Relaxed structures: Al0.8125Ga0.1875P/In0.125Al0.875P on GaP(110)

Each layer is strained to the substrate's lattice, and an alloy is one quasirandom cell.

A superlattice of the two layers (Al54Ga6In4P64), relaxed in r2SCAN:
128
Lattice="7.6863 0 0 0 10.87 0 0 0 31.2258" pbc="T T T"
P 5.762 4.076 0.938
P 1.921 9.5 0.942
Al 3.86 5.473 0.968
Al 7.668 5.472 0.961
P 5.764 9.469 0.966
Al 3.857 10.846 0.958
Al 7.671 10.844 0.979
P 1.922 4.164 1.072
P -0.001 1.363 2.892
P 3.842 1.358 2.882
Al 1.923 2.728 2.929
Al 5.761 2.727 2.886
P 3.849 6.806 2.913
P 7.679 6.806 2.911
Al 1.923 8.162 2.894
Al 5.762 8.162 2.923
Al 0 0.02 4.833
Ga 3.842 0.018 4.834
P 5.765 4.076 4.827
Al 0 5.443 4.84
Ga 3.844 5.44 4.84
P 1.919 9.519 4.83
P 5.766 9.528 4.844
P 1.92 4.077 4.859
P 0.001 1.369 6.766
P 3.84 1.365 6.777
Al 1.922 2.732 6.788
Ga 5.76 2.73 6.768
P 3.844 6.799 6.771
P 7.685 6.799 6.774
Al 1.923 8.164 6.767
Al 5.762 8.165 6.773
Al 3.844 0.009 8.713
Al 7.684 0.01 8.692
P 1.923 4.084 8.719
P 5.762 4.081 8.71
Al 3.843 5.448 8.707
Al 7.685 5.448 8.714
P 1.921 9.515 8.706
P 5.764 9.515 8.71
P 7.685 1.36 10.623
Al 1.922 2.723 10.646
Al 5.762 2.722 10.645
P 3.843 6.812 10.637
P 3.842 1.357 10.655
P 7.684 6.802 10.655
Al 1.92 8.17 10.652
Al 5.764 8.17 10.652
Ga 3.844 0.008 12.601
Al 7.683 0.011 12.555
P 1.926 4.092 12.565
P 5.759 4.089 12.573
Ga 3.844 5.447 12.56
Al 7.685 5.449 12.593
P 1.919 9.511 12.602
P 5.765 9.51 12.597
P -0.001 1.447 14.408
P 3.839 1.359 14.543
Al 1.939 2.755 14.499
Ga 5.742 2.752 14.516
P -0.001 6.786 14.541
P 3.844 6.756 14.516
Al 1.938 8.131 14.526
Al 5.749 8.132 14.519
In 0.004 0.023 16.47
Al 3.844 0.008 16.491
P 1.921 4.063 16.462
P 5.766 4.062 16.493
Al 0 5.433 16.485
Al 3.844 5.427 16.477
P 2.02 9.42 16.492
P 5.671 9.43 16.475
Al 1.94 2.742 18.421
P 3.852 6.768 18.43
P 7.681 6.792 18.426
Al 5.753 8.134 18.429
P 3.844 1.344 18.453
P 0.003 1.428 18.548
Al 5.749 2.741 18.464
Al 1.937 8.131 18.459
P 1.93 4.175 20.275
P 5.753 4.086 20.411
Al 3.861 5.468 20.385
Al 7.667 5.468 20.385
P 1.924 9.486 20.409
P 5.765 9.456 20.384
Al 3.859 10.84 20.392
Al 7.673 10.838 20.39
P 7.593 1.337 22.277
In 1.945 2.755 22.336
P 3.941 1.252 22.369
Al 5.747 2.739 22.357
P 0.002 6.773 22.368
P 3.842 6.75 22.363
Al 1.935 8.128 22.358
Al 5.753 8.122 22.351
P 5.766 4.057 24.336
Al 7.67 5.457 24.346
P 2.017 9.406 24.339
P 5.671 9.383 24.341
Al 3.857 10.844 24.349
P 1.921 4.14 24.428
Al 3.861 5.453 24.353
In 7.676 10.862 24.378
P 3.845 1.345 26.293
Al 1.942 2.749 26.322
Al 5.747 2.749 26.32
P 3.856 6.764 26.322
P 7.677 6.795 26.296
Al 1.938 8.126 26.314
Al 5.752 8.128 26.313
P 0.002 1.436 26.434
P 1.928 4.162 28.19
Al 7.668 5.464 28.248
P 5.766 9.475 28.245
Al 3.856 10.849 28.237
P 5.759 4.076 28.28
Al 3.861 5.465 28.28
P 1.922 9.497 28.251
Al 7.674 10.85 28.284
P 3.938 1.259 30.212
P 7.589 1.259 30.248
In 1.92 2.727 30.241
Al 5.764 2.716 30.221
P 0.001 6.789 30.214
P 3.842 6.799 30.231
Al 1.92 8.163 30.213
Al 5.767 8.158 30.219
